Relaxed surfaces of Sr2Zn2In (C2/c)

Miller indices refer to the conventional cell with roughly a = 10.6 Å, b = 6.3 Å, c = 8.7 Å, beta = 102.7°. A slab's termination, or an adsorbate's site, needn't be the most stable one. Unless it was free, the lattice is the bulk crystal's, which may come from another functional.

A (110) slab (6 In, 12 Sr and 12 Zn atoms), relaxed in r2SCAN:
30
Lattice="6.0929 0 0 -1.6283 8.4992 0 0 0 31.2985" pbc="T T F"
Sr 1.556 1.422 7.932
Sr -0.095 5.351 9.159
Zn 2.944 4.013 9.306
In 4.604 1.868 9.668
Zn -1.471 8.158 10.236
Zn 1.196 8.164 10.233
In 2.901 6.094 11.109
Sr 1.412 2.518 11.577
Zn 4.508 3.819 11.79
Sr -0.238 6.657 12.938
Sr 4.442 0.641 13.023
Zn -0.384 3.546 14.075
Sr 2.713 4.71 14.55
In 1.315 1.3 14.969
Zn 1.428 7.574 15.635
Zn 4.029 7.592 15.664
In -0.322 5.367 16.33
Sr 4.373 1.957 16.749
Zn 1.376 3.121 17.223
Sr 2.643 6.026 18.275
Sr 1.23 0.01 18.361
Zn 2.577 2.847 19.508
Sr -0.42 4.149 19.722
In 4.184 0.573 20.19
Zn 0.835 7.008 21.062
Zn 4.261 7.002 21.065
In 2.481 4.798 21.631
Zn 4.141 2.654 21.993
Sr 1.088 1.316 22.14
Sr -0.564 5.245 23.367

A (110) slab (6 In, 12 Sr and 12 Zn atoms), relaxed in r2SCAN with the first 10 atoms held:
30
Lattice="6.0929 0 0 -1.6283 8.4992 0 0 0 30.2748" pbc="T T F"
Zn -0.33 3.519 13.021
Sr 2.727 4.714 13.438
In 1.315 1.288 13.873
Zn 1.439 7.575 14.547
Zn 4.018 7.59 14.575
In -0.323 5.379 15.249
Sr 4.359 1.952 15.684
Zn 1.322 3.148 16.101
Sr 2.643 6.029 17.189
Sr 1.254 0.027 17.254
Sr 0.053 5.362 8.025
Zn 3.227 4.051 8.376
In 4.534 1.784 8.704
Zn -1.505 8.157 9.158
Zn 1.123 8.23 9.211
In 2.864 6.101 10.064
Sr 1.386 2.47 10.368
Zn 4.537 3.803 10.766
Sr -0.252 6.648 11.815
Sr 4.421 0.653 11.996
Zn 2.578 2.917 18.36
Sr -0.46 4.147 18.662
In 4.197 0.599 19.095
Zn 0.807 6.995 19.968
Zn 4.352 6.98 19.967
In 2.553 4.811 20.608
Sr 1.148 1.432 20.931
Zn 4.19 2.547 21.118
Sr -0.5 5.111 22.372
Sr 2.592 8.007 22.494

A (100) slab (6 In, 12 Sr and 12 Zn atoms), relaxed in r2SCAN:
30
Lattice="6.2332 0 0 0 8.6537 0 0 0 28.6306" pbc="T T F"
Sr 0.866 1.149 7.657
Sr 5.367 5.476 7.657
Zn 4.03 2.438 8.029
Zn 2.203 6.765 8.029
In 2.213 4.214 9.182
In 4.02 8.54 9.182
Zn 2.264 1.712 10.578
Zn 3.969 6.039 10.578
Sr 5.415 3.022 10.749
Sr 0.819 7.348 10.749
Zn 0.957 1.257 12.808
Sr 2.24 4.3 12.805
Zn 5.276 5.584 12.808
Sr 3.993 8.627 12.805
In 5.473 3.051 14.315
In 0.761 7.378 14.315
Zn 5.276 0.518 15.822
Sr 2.24 1.802 15.826
Zn 0.957 4.845 15.822
Sr 3.993 6.129 15.826
Sr 5.415 3.081 17.882
Sr 0.819 7.407 17.882
Zn 3.969 0.063 18.053
Zn 2.264 4.39 18.053
In 2.213 1.889 19.449
In 4.02 6.215 19.449
Zn 4.03 3.664 20.602
Zn 2.203 7.991 20.602
Sr 5.367 0.626 20.973
Sr 0.866 4.953 20.973

A (11-1) slab (6 In, 12 Sr and 12 Zn atoms), relaxed in r2SCAN:
30
Lattice="6.0929 0 0 1.2762 9.5153 0 0 0 28.5107" pbc="T T F"
Sr 2.748 6.163 7.779
In 1.583 0.209 8.004
Sr 4.618 1.713 8.46
Zn 1.601 2.971 8.51
Zn 4.631 8.267 9.475
Zn 7.126 8.321 9.495
Sr 5.893 5.226 10.258
Zn 2.903 4.077 10.371
Sr 1.493 1.145 11.262
In 2.849 6.819 11.287
In 4.504 2.691 12.467
Sr 5.818 8.471 12.513
Zn 4.514 5.457 13.278
Sr 1.474 4.253 13.622
Zn 2.757 1.254 14.246
Zn 6.24 1.216 14.264
Sr 2.706 7.732 14.888
Zn 5.76 6.527 15.233
Sr 4.455 3.513 15.997
In 5.77 9.293 16.044
Sr 1.411 1.324 17.248
In 1.331 5.165 17.223
Zn 1.278 7.908 18.139
Sr 4.38 6.759 18.253
Zn 3.147 3.664 19.016
Zn 5.643 3.718 19.035
Zn 2.58 9.013 20
Sr 4.379 0.756 20.051
In 1.321 2.26 20.507
Sr 1.432 5.822 20.732

A (31-1) slab (8 In, 16 Sr and 16 Zn atoms), relaxed in r2SCAN:
40
Lattice="9.6005 0 0 -4.8569 9.5519 0 0 0 26.9556" pbc="T T F"
Zn 4.815 0.108 8.01
Sr 7.883 0.8 8.426
Sr 4.354 3.286 8.604
Zn 6.505 5.844 8.567
Sr 0.319 6.453 8.858
In 3.945 6.916 8.967
Sr -2.92 9.088 9.336
In 0.909 3.02 9.457
Zn -1.785 3.896 9.478
Zn 5.008 0.282 10.469
Zn 2.63 5.045 10.762
Zn -0.191 1.272 11.325
In 6.69 2.191 11.582
Sr 5.845 5.705 11.616
Sr 2.589 8.162 11.812
Sr 2.914 2.104 12.19
In -1.101 8.037 12.284
Sr -0.175 4.511 12.435
Zn -3.873 8.888 12.503
Zn 3.018 5.22 13.31
Zn 5.369 0.445 13.646
Sr 8.562 1.154 14.521
Zn -2.197 6.329 14.453
In 4.631 7.18 14.672
Sr 5.473 3.561 14.765
Sr 0.941 7.055 15.143
Sr -2.315 9.512 15.339
In 1.696 3.475 15.373
Zn -1.023 4.393 15.631
Zn 5.757 0.62 16.194
Zn 3.379 5.384 16.487
Zn 0.572 1.769 17.478
In 7.478 2.645 17.499
Sr 6.45 6.129 17.62
In -0.415 8.301 17.989
Sr 3.211 8.764 18.098
Sr 4.033 2.379 18.351
Zn -2.975 9.374 18.388
Sr 0.504 4.866 18.53
Zn 3.572 5.557 18.946

A (101) slab (8 In, 16 Sr and 16 Zn atoms), relaxed in r2SCAN:
40
Lattice="6.2332 0 0 0 14.9737 0 0 0 25.5289" pbc="T T F"
Zn 4.02 5.23 7.881
Zn 5.33 12.717 7.881
Sr 2.277 2.417 7.983
Sr 0.839 9.904 7.983
In 5.37 0.481 8.477
In 3.979 7.967 8.477
Sr 0.881 6.07 8.592
Sr 2.235 13.557 8.592
Zn 5.389 3.239 8.789
Zn 3.961 10.726 8.789
Zn 0.963 0.78 10.627
Zn 2.154 8.267 10.627
Sr 3.974 5.48 11.025
Sr 5.376 12.967 11.025
In 0.841 3.601 11.241
In 2.275 11.088 11.241
Sr 4.016 1.656 11.56
Sr 5.333 9.143 11.56
Zn 0.892 6.406 11.951
Zn 2.224 13.893 11.951
Zn 5.341 3.925 13.578
Zn 4.009 11.412 13.578
Sr 0.9 1.189 13.969
Sr 2.217 8.676 13.969
In 5.392 6.731 14.287
In 3.958 14.218 14.287
Sr 2.259 4.852 14.504
Sr 0.858 12.338 14.504
Zn 4.08 2.065 14.902
Zn 5.27 9.552 14.902
Zn 0.845 7.093 16.74
Zn 2.272 14.58 16.74
Sr 5.352 4.262 16.937
Sr 3.998 11.749 16.937
In 2.254 2.364 17.052
In 0.863 9.851 17.052
Sr 5.394 0.428 17.546
Sr 3.956 7.915 17.546
Zn 2.214 5.102 17.648
Zn 0.903 12.588 17.648

A (010) slab (8 In, 16 Sr and 16 Zn atoms), relaxed in r2SCAN:
40
Lattice="8.6537 0 0 2.2928 10.2168 0 0 0 26.2552" pbc="T T F"
Sr 6.283 3.616 7.768
Sr 8.991 6.601 7.768
In 6.49 0 8.023
Zn 8.794 1.483 7.967
Zn 6.48 8.734 7.967
Zn 9.453 3.698 9.017
Zn 5.821 6.519 9.017
Sr 3.294 1.553 9.098
Sr 3.326 8.664 9.098
In 3.31 5.108 9.222
In 7.637 5.108 10.798
Sr 7.728 1.526 10.947
Zn 5.105 3.64 10.878
Zn 1.514 6.577 10.878
Sr 7.546 8.691 10.947
Zn 4.653 1.468 12.201
Zn 1.967 8.749 12.201
In 2.163 0 12.298
Sr 2.067 3.613 12.276
Sr 4.553 6.604 12.276
In 6.49 0 13.957
Sr 6.394 3.613 13.979
Sr 8.88 6.604 13.979
Zn 8.98 1.468 14.054
Zn 6.294 8.749 14.054
Sr 3.401 1.526 15.308
Sr 3.219 8.691 15.308
Zn 9.432 3.64 15.378
Zn 5.841 6.577 15.378
In 3.31 5.108 15.457
In 7.637 5.108 17.033
Sr 7.621 1.553 17.157
Zn 5.126 3.698 17.238
Zn 1.494 6.519 17.238
Sr 7.652 8.664 17.157
In 2.163 0 18.232
Zn 4.467 1.483 18.288
Zn 2.153 8.734 18.288
Sr 1.956 3.616 18.488
Sr 4.664 6.601 18.488

A (201) slab (6 In, 12 Sr and 12 Zn atoms), relaxed in r2SCAN:
30
Lattice="6.2332 0 0 3.1166 11.0516 0 0 0 26.9383" pbc="T T F"
Sr 5.401 0.956 7.754
In 5.389 10.011 8.489
Zn 2.292 1.635 8.671
Zn 5.332 7.259 8.778
Sr 8.466 8.329 9.181
Sr 7.118 4.562 9.516
Zn 3.979 5.674 10.217
Zn 4.004 0.001 10.532
In 4.018 2.877 10.502
Sr 0.806 1.08 11.361
Sr 5.359 8.461 11.725
Zn 8.379 9.597 12.324
In 2.307 6.702 12.443
Zn 2.211 3.792 12.546
Sr 5.396 4.895 13.173
Sr 3.954 1.237 13.766
Zn 0.906 2.341 14.393
In 3.926 10.482 14.496
Zn 4.087 7.587 14.615
Sr 7.107 8.723 15.213
Sr 2.31 5.052 15.577
In 5.332 3.255 16.437
Zn 5.345 6.132 16.407
Zn 5.37 0.458 16.721
Sr 2.231 1.57 17.422
Sr 4.001 8.854 17.758
Zn 7.134 9.925 18.16
Zn 7.058 4.497 18.267
In 7.078 7.173 18.449
Sr 3.949 5.176 19.184
